Relaxed point defects in LiPr2Ir2 (Immm)

Each is one defect in a periodic cell, named by the atoms that it adds and removes. Nearby atoms may have rearranged, and its site needn't be the most stable one. Unless it was free, the lattice is the bulk crystal's, which may come from another functional.

One Pr vacancy (Ir24Li12Pr23), relaxed in PBEsol:
59
Lattice="0 -5.8532 8.4308 0 0 16.8617 -12.7523 0 0" pbc="T T T"
Li -12.742 0 0.04
Li -8.512 0 0.04
Li -4.251 0 0.006
Pr -6.351 0 2.538
Pr -2.15 0 2.538
Li -10.627 -2.873 4.209
Ir -4.251 -1.38 4.239
Ir -8.395 -1.372 4.28
Ir -0.107 -1.372 4.28
Pr -10.627 0 5.63
Pr -6.363 0 5.973
Pr -2.138 0 5.973
Pr -12.704 -2.914 6.726
Pr -8.55 -2.914 6.726
Pr -4.251 -2.949 6.738
Ir -10.627 -4.418 8.272
Ir -10.627 -1.516 8.374
Li -12.75 0 8.396
Li -8.504 0 8.396
Ir -6.395 -4.29 8.461
Ir -2.107 -4.29 8.461
Ir -6.391 -1.602 8.47
Ir -2.111 -1.602 8.47
Li -4.251 0 8.477
Pr -12.623 -3.084 10.143
Pr -8.631 -3.084 10.143
Pr -4.251 -2.908 10.18
Pr -10.627 0 10.864
Pr -6.457 0 10.914
Pr -2.044 0 10.914
Li -10.627 -2.98 12.64
Ir -12.742 -1.403 12.584
Ir -8.512 -1.403 12.584
Ir -8.395 -4.482 12.711
Ir -4.251 -4.473 12.669
Ir -0.107 -4.482 12.711
Li -6.366 -2.911 12.657
Li -2.135 -2.911 12.657
Ir -4.251 -1.324 12.676
Pr -10.627 0 14.227
Pr -6.437 0 14.366
Pr -2.065 0 14.366
Pr -12.704 -2.939 15.157
Pr -8.55 -2.939 15.157
Pr -4.251 -2.904 15.169
Ir -10.627 -1.436 16.703
Ir -10.627 -4.337 16.805
Ir -6.391 -4.251 16.901
Ir -2.111 -4.251 16.901
Ir -6.395 -1.564 16.892
Ir -2.107 -1.564 16.892
Pr -4.251 -2.945 18.611
Pr -12.623 -2.769 18.573
Pr -8.631 -2.769 18.573
Ir -12.742 -4.45 21.015
Ir -8.512 -4.45 21.015
Ir -4.251 -4.53 21.107
Li -6.366 -2.943 21.088
Li -2.135 -2.943 21.088
